Relaxed structures from a DFT study of HF adsorbed on bare α-quartz SiO2(0001), closed by siloxane bridges

They can include metastable forms and reference structures, such as a clean host or a free molecule. Learned potentials proposed many of the starting structures, and made any amorphous part.

A slab (FH15O77Si35), relaxed in r2SCAN+rVV10 with the first 56 atoms held:
128
Lattice="12.8783 0 0 -6.4392 11.153 0 0 0 25" pbc="T T F"
O 4.898 0.035 5
H 0.004 0.703 5.009
O 0.299 1.628 5
H 8.283 2.296 5.009
O 8.578 3.221 5
H 3.683 3.89 5.009
O 3.978 4.815 5
H -0.916 5.483 5.009
O -0.621 6.408 5
H 7.363 7.076 5.009
O 7.658 8.001 5
H 2.764 8.669 5.009
O 3.058 9.595 5
H -1.836 10.263 5.009
H 6.634 0.006 5.192
H 2.035 1.599 5.192
H 10.314 3.192 5.192
H 5.714 4.786 5.192
H 1.115 6.379 5.192
H -3.485 7.972 5.192
H 4.794 9.565 5.192
O 7.541 0.274 5.441
O 2.942 1.867 5.441
O -1.658 3.46 5.441
O 6.621 5.053 5.441
O 2.022 6.647 5.441
O -2.578 8.24 5.441
O 5.701 9.833 5.441
Si 4.106 0.968 6.098
Si -0.493 2.562 6.098
Si 7.786 4.155 6.098
Si 3.187 5.748 6.098
Si -1.413 7.341 6.098
Si 6.866 8.935 6.098
Si 2.267 10.528 6.098
O 9.677 0.513 6.697
O 5.077 2.107 6.697
O 0.478 3.7 6.697
O 8.757 5.293 6.697
O 4.157 6.887 6.697
O -0.442 8.48 6.697
O -5.042 10.073 6.697
O -0.869 1.538 7.291
O 7.41 3.131 7.291
O 2.81 4.724 7.291
O -1.789 6.317 7.291
O 6.49 7.911 7.291
O 1.891 9.504 7.291
O -2.709 11.097 7.291
Si 10.744 0.739 7.89
Si 6.144 2.333 7.89
Si 1.545 3.926 7.89
Si -3.054 5.519 7.89
Si 5.224 7.113 7.89
Si 0.625 8.706 7.89
Si -3.974 10.299 7.89
O 6.543 0.881 8.458
O 1.945 2.473 8.456
O 10.225 4.066 8.455
O 5.623 5.661 8.458
O 1.027 7.255 8.458
O -3.576 8.846 8.458
O 4.707 10.439 8.454
O 10.156 1.573 9.135
O 5.553 3.169 9.133
O 0.956 4.762 9.134
O -3.646 6.354 9.133
O 4.634 7.948 9.135
O 0.029 9.54 9.131
O -4.564 11.134 9.134
Si 1.864 1.482 9.718
Si 10.142 3.076 9.719
Si 5.541 4.668 9.72
Si 0.943 6.262 9.72
Si -3.659 7.854 9.719
Si 4.622 9.448 9.715
Si 0.017 11.039 9.718
O 7.701 0.232 10.689
O 0.551 1.582 10.667
O 3.106 1.839 10.688
O 8.829 3.183 10.665
O -1.493 3.431 10.689
O 4.229 4.773 10.669
O 6.785 5.024 10.689
O -0.368 6.367 10.67
O 2.188 6.618 10.689
O 7.906 7.96 10.669
O -2.416 8.207 10.69
O 3.312 9.558 10.667
O 5.861 9.806 10.69
O -1.295 11.146 10.667
Si 7.827 0.321 12.303
Si 0.508 1.439 12.292
Si 3.232 1.913 12.304
Si 8.787 3.027 12.291
Si -1.37 3.507 12.306
Si 4.189 4.619 12.295
Si 6.912 5.095 12.305
Si -0.411 6.213 12.296
Si 2.313 6.689 12.305
Si 7.866 7.803 12.294
Si -2.288 8.284 12.306
Si 3.258 9.396 12.287
Si 6.001 9.878 12.3
Si -1.336 10.994 12.293
O 8.87 1.471 12.689
O 4.265 3.068 12.707
O -0.334 4.66 12.707
O 7.942 6.252 12.708
O 3.348 7.849 12.703
O -1.257 9.442 12.706
O -5.86 11.039 12.713
O -0.846 2.084 12.846
O 3.755 0.495 12.852
O 6.374 0.601 12.931
O 1.777 2.197 12.932
O 7.437 3.676 12.85
O 10.055 3.79 12.93
O 2.842 5.275 12.856
O 5.459 5.378 12.934
O -1.758 6.869 12.856
O 0.861 6.973 12.934
O 6.516 8.461 12.852
O -3.743 8.564 12.934
O 1.924 10.06 12.859
O 4.536 10.166 12.934
H 10.675 0.181 14.354
F 10.493 0.615 15.155

A slab (FH15O77Si35), relaxed in r2SCAN+rVV10 with the first 56 atoms held:
128
Lattice="12.8783 0 0 -6.4392 11.153 0 0 0 25" pbc="T T F"
O 4.898 0.035 5
H 0.004 0.703 5.009
O 0.299 1.628 5
H 8.283 2.296 5.009
O 8.578 3.221 5
H 3.683 3.89 5.009
O 3.978 4.815 5
H -0.916 5.483 5.009
O -0.621 6.408 5
H 7.363 7.076 5.009
O 7.658 8.001 5
H 2.764 8.669 5.009
O 3.058 9.595 5
H -1.836 10.263 5.009
H 6.634 0.006 5.192
H 2.035 1.599 5.192
H 10.314 3.192 5.192
H 5.714 4.786 5.192
H 1.115 6.379 5.192
H -3.485 7.972 5.192
H 4.794 9.565 5.192
O 7.541 0.274 5.441
O 2.942 1.867 5.441
O -1.658 3.46 5.441
O 6.621 5.053 5.441
O 2.022 6.647 5.441
O -2.578 8.24 5.441
O 5.701 9.833 5.441
Si 4.106 0.968 6.098
Si -0.493 2.562 6.098
Si 7.786 4.155 6.098
Si 3.187 5.748 6.098
Si -1.413 7.341 6.098
Si 6.866 8.935 6.098
Si 2.267 10.528 6.098
O 9.677 0.513 6.697
O 5.077 2.107 6.697
O 0.478 3.7 6.697
O 8.757 5.293 6.697
O 4.157 6.887 6.697
O -0.442 8.48 6.697
O -5.042 10.073 6.697
O -0.869 1.538 7.291
O 7.41 3.131 7.291
O 2.81 4.724 7.291
O -1.789 6.317 7.291
O 6.49 7.911 7.291
O 1.891 9.504 7.291
O -2.709 11.097 7.291
Si 10.744 0.739 7.89
Si 6.144 2.333 7.89
Si 1.545 3.926 7.89
Si -3.054 5.519 7.89
Si 5.224 7.113 7.89
Si 0.625 8.706 7.89
Si -3.974 10.299 7.89
O 6.542 0.88 8.458
O 1.946 2.473 8.454
O 10.223 4.066 8.457
O 5.624 5.66 8.455
O 1.026 7.253 8.455
O -3.575 8.847 8.457
O 4.707 10.441 8.458
O 10.148 1.573 9.131
O 5.555 3.168 9.134
O 0.957 4.76 9.135
O -3.645 6.355 9.133
O 4.636 7.948 9.135
O 0.034 9.541 9.133
O -4.564 11.134 9.135
Si 1.862 1.482 9.714
Si 10.136 3.072 9.717
Si 5.543 4.669 9.717
Si 0.943 6.263 9.718
Si -3.657 7.854 9.719
Si 4.623 9.448 9.72
Si 0.021 11.04 9.719
O 7.703 0.241 10.69
O 0.552 1.591 10.667
O 3.102 1.84 10.689
O 8.823 3.18 10.666
O -1.498 3.418 10.688
O 4.23 4.77 10.666
O 6.786 5.027 10.688
O -0.37 6.37 10.665
O 2.187 6.619 10.688
O 7.909 7.96 10.669
O -2.414 8.211 10.689
O 3.312 9.555 10.67
O 5.868 9.805 10.689
O -1.293 11.147 10.668
Si 7.831 0.318 12.306
Si 0.499 1.431 12.287
Si 3.241 1.912 12.3
Si 8.783 3.028 12.292
Si -1.372 3.508 12.303
Si 4.188 4.626 12.291
Si 6.911 5.101 12.303
Si -0.411 6.214 12.291
Si 2.31 6.694 12.305
Si 7.868 7.806 12.294
Si -2.287 8.281 12.305
Si 3.269 9.4 12.296
Si 5.993 9.877 12.305
Si -1.332 10.99 12.294
O 8.861 1.476 12.705
O 4.259 3.074 12.712
O -0.329 4.658 12.688
O 7.945 6.255 12.707
O 3.346 7.847 12.706
O -1.257 9.44 12.708
O -5.85 11.037 12.704
O 2.834 5.271 12.845
O 3.757 0.495 12.851
O 6.375 0.598 12.933
O -0.835 2.094 12.859
O 1.777 2.202 12.934
O 7.435 3.682 12.851
O 10.054 3.788 12.93
O 5.457 5.384 12.931
O -1.761 6.863 12.85
O 0.856 6.976 12.93
O 6.522 8.463 12.856
O -3.74 8.566 12.934
O 1.922 10.056 12.855
O 4.541 10.16 12.934
H 1.482 3.386 14.351
F 1.305 3.822 15.152

A slab (FH15O77Si35), relaxed in r2SCAN+rVV10 with the first 56 atoms held:
128
Lattice="12.8783 0 0 -6.4392 11.153 0 0 0 25" pbc="T T F"
O 4.898 0.035 5
H 0.004 0.703 5.009
O 0.299 1.628 5
H 8.283 2.296 5.009
O 8.578 3.221 5
H 3.683 3.89 5.009
O 3.978 4.815 5
H -0.916 5.483 5.009
O -0.621 6.408 5
H 7.363 7.076 5.009
O 7.658 8.001 5
H 2.764 8.669 5.009
O 3.058 9.595 5
H -1.836 10.263 5.009
H 6.634 0.006 5.192
H 2.035 1.599 5.192
H 10.314 3.192 5.192
H 5.714 4.786 5.192
H 1.115 6.379 5.192
H -3.485 7.972 5.192
H 4.794 9.565 5.192
O 7.541 0.274 5.441
O 2.942 1.867 5.441
O -1.658 3.46 5.441
O 6.621 5.053 5.441
O 2.022 6.647 5.441
O -2.578 8.24 5.441
O 5.701 9.833 5.441
Si 4.106 0.968 6.098
Si -0.493 2.562 6.098
Si 7.786 4.155 6.098
Si 3.187 5.748 6.098
Si -1.413 7.341 6.098
Si 6.866 8.935 6.098
Si 2.267 10.528 6.098
O 9.677 0.513 6.697
O 5.077 2.107 6.697
O 0.478 3.7 6.697
O 8.757 5.293 6.697
O 4.157 6.887 6.697
O -0.442 8.48 6.697
O -5.042 10.073 6.697
O -0.869 1.538 7.291
O 7.41 3.131 7.291
O 2.81 4.724 7.291
O -1.789 6.317 7.291
O 6.49 7.911 7.291
O 1.891 9.504 7.291
O -2.709 11.097 7.291
Si 10.744 0.739 7.89
Si 6.144 2.333 7.89
Si 1.545 3.926 7.89
Si -3.054 5.519 7.89
Si 5.224 7.113 7.89
Si 0.625 8.706 7.89
Si -3.974 10.299 7.89
O 6.543 0.881 8.459
O 1.947 2.475 8.458
O 10.222 4.066 8.456
O 5.622 5.66 8.457
O 1.03 7.254 8.455
O -3.575 8.847 8.457
O 4.706 10.44 8.457
O 10.15 1.573 9.132
O 5.553 3.169 9.134
O 0.952 4.761 9.133
O -3.644 6.354 9.134
O 4.637 7.948 9.135
O 0.036 9.54 9.134
O -4.565 11.134 9.133
Si 1.863 1.481 9.719
Si 10.138 3.073 9.718
Si 5.541 4.668 9.718
Si 0.941 6.261 9.715
Si -3.657 7.854 9.719
Si 4.625 9.449 9.72
Si 0.024 11.041 9.72
O 7.707 0.241 10.69
O 0.553 1.588 10.669
O 3.111 1.833 10.686
O 8.825 3.18 10.667
O -1.496 3.425 10.687
O 4.225 4.773 10.668
O 6.78 5.025 10.691
O -0.368 6.378 10.664
O 2.19 6.607 10.686
O 7.909 7.959 10.669
O -2.414 8.211 10.689
O 3.313 9.551 10.669
O 5.868 9.806 10.69
O -1.288 11.144 10.67
Si 7.834 0.318 12.306
Si 0.508 1.437 12.295
Si 3.235 1.905 12.302
Si 8.787 3.028 12.294
Si -1.367 3.504 12.303
Si 4.192 4.614 12.289
Si 6.911 5.1 12.307
Si -0.415 6.214 12.289
Si 2.31 6.698 12.297
Si 7.867 7.808 12.294
Si -2.287 8.284 12.305
Si 3.272 9.4 12.295
Si 5.996 9.882 12.306
Si -1.329 10.989 12.296
O 8.864 1.477 12.707
O 4.261 3.067 12.71
O -0.326 4.659 12.686
O 7.941 6.257 12.709
O 3.349 7.844 12.703
O -1.252 9.437 12.707
O -5.85 11.038 12.707
O 3.761 0.491 12.854
O 6.38 0.596 12.935
O -0.84 2.088 12.853
O 1.782 2.201 12.926
O 7.438 3.683 12.854
O 10.058 3.79 12.93
O 2.832 5.267 12.855
O 5.453 5.38 12.933
O -1.761 6.865 12.851
O 0.86 6.966 12.933
O 6.52 8.464 12.854
O -3.74 8.566 12.934
O 1.924 10.053 12.854
O 4.541 10.158 12.935
H 1.828 4.502 14.314
F 1.465 4.356 15.155
